Relaxed structures: Pnma Mg2SiO4(101) on F-43m ZnSe(100)

1 cell of Mg2SiO4(101) on 4 of ZnSe(100), with [010] along [001]; the film is strained by +1.1% and −5.0% in the plane and +1.1% along its normal. The learned potential PET-MAD placed the film on the substrate, for up to three pairs of terminations. DFT then relaxed up to 6 Å on each side of the interface, with the rest of the substrate held and the rest of the film rigid, and the same atoms of each slab alone.

The strained slab of Pnma Mg2SiO4(101) alone (40 Mg, 80 O and 20 Si atoms), relaxed in r2SCAN+rVV10:
140
Lattice="3.9914 3.9914 0 -7.9828 7.9828 0 0 0 34.56" pbc="T T F"
O -6.249 6.55 6.836
Mg -0.38 1.101 6.91
O -3.946 8.13 6.937
Mg -1.89 8.616 6.858
O -0.692 2.931 6.994
O 1.682 4.633 7.381
O -4.11 5.519 7.741
Si -4.856 6.965 7.666
Mg 0.155 5.833 7.86
O -1.371 7.118 7.932
Mg -3.949 9.875 7.884
O 2.038 2.076 8.262
O -4.133 11.823 8.364
Si -1.122 3.185 8.504
Si 2.202 3.658 8.587
O -2.692 2.966 8.899
O -0.889 4.713 8.999
O -5.292 7.405 9.229
O -2.893 8.969 9.294
Mg -3.013 4.931 9.424
Si -1.805 7.707 9.374
Mg -6.851 8.848 9.591
O -0.368 2.314 9.701
O 1.786 4.126 10.084
O -2.588 6.652 10.328
O -0.697 8.386 10.353
Mg -5.965 6.047 10.724
Mg -4.058 8.069 10.742
Mg -0.101 4.033 10.81
Mg 1.893 6.059 10.751
O -7.397 7.6 11.223
O -5.62 9.401 11.238
O -2 3.96 11.402
O 0.178 5.788 11.78
Mg 2.74 3.249 11.948
Mg -1.263 7.228 12.003
O -5.104 7.098 12.226
Si -6.276 8.261 12.22
O -2.779 8.773 12.177
O 0.717 3.467 12.659
O 2.521 5.259 12.658
Si -2.484 4.465 12.838
Si 0.944 5.038 13.036
O -4.061 4.247 13.214
O -2.256 6.037 13.217
O -4.421 10.389 13.648
O -6.749 8.727 13.69
Si -3.249 9.226 13.654
Mg -0.292 2.279 13.912
Mg -4.285 6.275 13.919
O -1.737 3.722 14.115
O 0.457 5.517 14.496
O -3.923 8.106 14.636
O -2.121 9.89 14.635
Mg -1.489 5.471 15.107
Mg 0.506 7.468 15.106
Mg -5.481 9.463 15.107
Mg -3.485 11.458 15.107
O -0.858 1.051 15.58
O 0.946 2.835 15.578
O -3.434 5.425 15.717
O -1.241 7.218 16.099
Mg 1.307 4.668 16.293
Mg -2.687 8.662 16.302
O -4.213 10.196 16.524
Si 0.27 1.715 16.56
O -6.541 8.535 16.566
O -0.72 4.904 16.998
O 1.084 6.696 16.998
Si -3.921 5.902 17.178
Si -0.493 6.475 17.375
O -5.498 5.683 17.554
O -3.693 7.474 17.557
O -0.202 2.182 18.03
O 2.125 3.843 17.988
Si -4.686 10.663 17.994
Mg -1.729 3.716 18.252
Mg -5.722 7.712 18.259
O -3.174 5.159 18.454
O -0.979 6.954 18.836
O -5.36 9.543 18.975
O -3.558 11.327 18.974
Mg 1.064 2.917 19.446
Mg 3.061 4.912 19.447
Mg -2.926 6.908 19.446
Mg -0.931 8.904 19.446
O -2.295 2.487 19.92
O -0.491 4.271 19.917
O -4.871 6.862 20.056
O -2.678 8.655 20.439
Mg -0.13 6.104 20.633
Mg -4.124 10.099 20.642
O 0.005 1.989 20.906
Si -1.167 3.152 20.9
O 2.333 3.65 20.864
O -2.156 6.34 21.338
O -0.353 8.133 21.338
Si -5.358 7.339 21.517
Si -1.93 7.912 21.715
O -6.935 7.12 21.893
O -5.13 8.911 21.897
Si 1.86 4.117 22.333
O 0.688 5.28 22.327
O -1.639 3.618 22.37
Mg 0.84 1.155 22.622
Mg -3.166 5.153 22.592
O -4.61 6.575 22.769
O -2.443 8.397 23.142
O 1.206 2.991 23.324
O 2.996 4.776 23.31
Mg -2.372 10.293 23.747
Mg -2.337 2.341 23.816
Mg -0.354 4.412 23.829
Mg -4.332 8.293 23.8
O -3.74 3.829 24.232
O -1.998 5.704 24.205
O -6.266 8.194 24.454
O -4.086 10.024 24.841
Mg 2.447 3.537 24.973
Mg -1.464 7.378 25.143
O -1.425 3.496 25.247
Si -2.673 4.595 25.189
O 0.992 5.093 25.321
O -3.438 7.697 25.645
O -1.69 9.499 25.551
Si -6.733 8.601 25.957
Si -3.221 9.268 26.043
O 1.448 2.259 26.204
O -0.331 0.47 26.267
O -3.272 5.029 26.625
Mg -0.513 2.459 26.67
Mg -4.559 6.549 26.691
O -0.891 6.289 26.812
Si 0.549 5.537 26.884
O -5.77 8.055 27.159
O -3.481 9.696 27.546
O -2.273 2.455 27.602
O 0.126 4.145 27.707
Mg -1.799 4.503 27.736
Mg -5.315 9.953 27.679

The interface (40 Mg, 80 O, 28 Se, 20 Si and 28 Zn atoms), relaxed in r2SCAN+rVV10:
196
Lattice="3.9914 3.9914 0 -7.9828 7.9828 0 0 0 56" pbc="T T F"
Se -0.01 1.993 6.822
Se -4.001 5.985 6.822
Zn -0.003 0.492 8.547
Zn 0 3.499 8.544
Zn -3.995 4.484 8.547
Zn -3.992 7.491 8.544
Se -1.997 3.993 9.865
Se 1.991 3.994 9.868
Se -5.989 7.984 9.865
Se -2.001 7.985 9.868
Zn -1.974 5.989 11.295
Zn 1.976 5.99 11.296
Zn -5.965 9.981 11.295
Zn -2.016 9.982 11.296
Se 0 1.996 12.701
Se -3.991 5.987 12.701
Se 0 5.987 12.701
Se -3.991 9.979 12.701
Zn 0 0 14.113
Zn -3.991 3.991 14.113
Zn 0 3.991 14.113
Zn -3.991 7.983 14.113
Se -1.996 3.991 15.524
Se 1.996 3.991 15.524
Se -5.987 7.983 15.524
Se -1.996 7.983 15.524
Zn -1.996 1.996 16.935
Zn 1.996 1.996 16.935
Zn -5.987 5.987 16.935
Zn -1.996 5.987 16.935
Se 0 1.996 18.346
Se -3.991 5.987 18.346
Se 0 5.987 18.346
Se -3.991 9.979 18.346
Zn 0 0 19.757
Zn -3.991 3.991 19.757
Zn 0 3.991 19.757
Zn -3.991 7.983 19.757
Se -1.957 3.958 21.132
Se -2.013 8.078 21.12
Se 1.995 3.995 21.177
Se -6.007 8.043 21.204
Zn -1.882 6.038 22.38
Zn -1.839 1.979 22.598
Zn -2.134 10.022 22.612
Zn 1.9 2.064 22.675
Se -3.916 5.944 23.66
Se 0.065 6.131 23.88
Se 0.002 1.868 24.189
Se -4.1 10.158 24.166
Zn -4.543 7.955 24.835
Zn -0.432 4.047 24.942
Zn -3.626 4.136 25.271
Se -5.525 6.811 26.576
Zn -3.819 11.33 26.573
Se -1.853 4.654 26.712
Mg -0.122 3.169 28.169
O 3.483 3.833 28.228
O 1.514 2.055 28.284
Mg -3.642 7.481 28.254
O -1.786 7.452 28.489
O -4.065 5.732 29.046
Si 2.225 3.263 29.177
O 1.015 4.348 29.254
Mg -6.77 8.296 29.29
O -1.44 2.792 29.446
Mg -2.809 4.27 29.375
O -4.779 8.049 29.773
O -2.61 10.323 29.854
Si -1.493 7.033 29.994
Si -5.024 6.426 30.157
O -1.693 5.455 30.405
O 0.044 7.241 30.501
O 2.686 2.813 30.685
O 0.309 1.158 30.802
Si -0.888 2.299 30.864
Mg 0.252 5.201 31.044
Mg -3.775 9.264 31.048
O -2.336 7.791 31.208
O -4.554 6.009 31.657
O -0.185 3.417 31.823
O 2.024 5.57 31.842
Mg 1.393 2.107 32.238
Mg 3.399 4.051 32.248
Mg -2.601 6.062 32.255
Mg -0.627 8.059 32.3
O -5.044 8.72 32.712
O -3.251 10.495 32.735
O -0.682 6.126 32.891
O -2.855 4.322 33.27
Mg -5.404 6.878 33.439
Mg -1.415 2.871 33.49
O 0.122 1.35 33.677
O 2.442 3.02 33.725
Si -4.378 9.832 33.719
O -3.389 6.654 34.157
O -1.19 8.842 34.157
Si -0.191 5.64 34.337
Si -3.61 5.077 34.534
O -0.41 4.064 34.713
O 1.38 5.868 34.716
O -6.242 7.695 35.146
Si 0.578 0.884 35.152
O -3.912 9.359 35.189
Mg 1.618 3.839 35.418
Mg -2.377 7.833 35.411
O -0.934 6.387 35.613
O -3.131 4.59 35.995
O 1.242 2.012 36.133
O 3.45 4.201 36.134
Mg -1.18 4.639 36.605
Mg 0.814 6.636 36.605
Mg -5.173 8.631 36.606
Mg -3.177 10.626 36.605
O -3.606 7.267 37.078
O -1.822 9.07 37.076
O 0.769 4.69 37.215
O -1.429 2.892 37.598
Mg 0.014 1.446 37.8
Mg -3.98 5.44 37.792
O -6.435 7.903 38.022
Si -2.941 8.395 38.059
O -4.104 9.566 38.065
O -1.952 5.217 38.497
O 0.247 7.405 38.497
Si 1.246 4.203 38.676
Si -2.173 3.64 38.874
O 1.027 2.627 39.052
O 2.817 4.431 39.055
O -4.805 6.258 39.486
Si -5.968 7.43 39.492
O -2.475 7.922 39.528
Mg -0.941 6.396 39.75
Mg -4.928 10.385 39.757
O 0.503 4.95 39.953
O -1.694 3.154 40.335
O -5.304 8.558 40.473
O -3.096 10.747 40.474
Mg 0.256 3.202 40.944
Mg 2.251 5.199 40.945
Mg -3.736 7.194 40.945
Mg -1.74 9.189 40.945
O -2.169 5.83 41.418
O -0.385 7.633 41.416
O 2.205 3.253 41.555
O 0.007 1.455 41.937
Mg -2.543 4.003 42.131
Mg -6.532 7.992 42.14
O -4.998 6.466 42.362
Si -1.504 6.958 42.398
O -2.667 8.129 42.404
O -0.515 3.78 42.836
O 1.684 5.968 42.837
Si 2.683 2.766 43.016
Si -0.736 2.204 43.214
O -5.519 9.173 43.392
O -3.729 10.977 43.395
O -3.368 4.821 43.826
Si -4.531 5.993 43.831
O -1.038 6.485 43.868
Mg 0.496 4.959 44.09
Mg -3.502 8.964 44.121
O 1.918 3.514 44.268
O -0.251 1.69 44.64
O -3.872 7.129 44.808
O -1.666 9.331 44.822
Mg 1.645 1.761 45.245
Mg 3.637 3.792 45.299
Mg -2.316 5.787 45.315
Mg -0.245 7.771 45.328
O -0.828 4.385 45.73
O 1.048 6.127 45.703
O -4.446 9.841 45.952
O -6.607 8.03 46.339
Mg -5.111 6.58 46.471
Mg -1.27 2.669 46.641
Si -0.061 5.451 46.688
O -1.16 6.699 46.745
O -3.555 5.125 46.82
O 0.851 2.443 47.05
O 3.04 4.687 47.144
Si 0.621 0.912 47.541
Si -4.039 9.375 47.455
O -2.397 9.572 47.703
O -4.186 7.793 47.765
O 0.372 4.853 48.124
Mg 1.892 3.565 48.19
Mg -2.198 7.612 48.169
O -2.359 3.242 48.31
Si -3.111 4.682 48.383
O -4.584 10.337 48.658
O -6.935 8.635 49.044
O -2.201 5.852 49.1
Mg -0.153 6.326 49.234
Mg -6.677 6.801 49.178
O -0.512 8.251 49.205
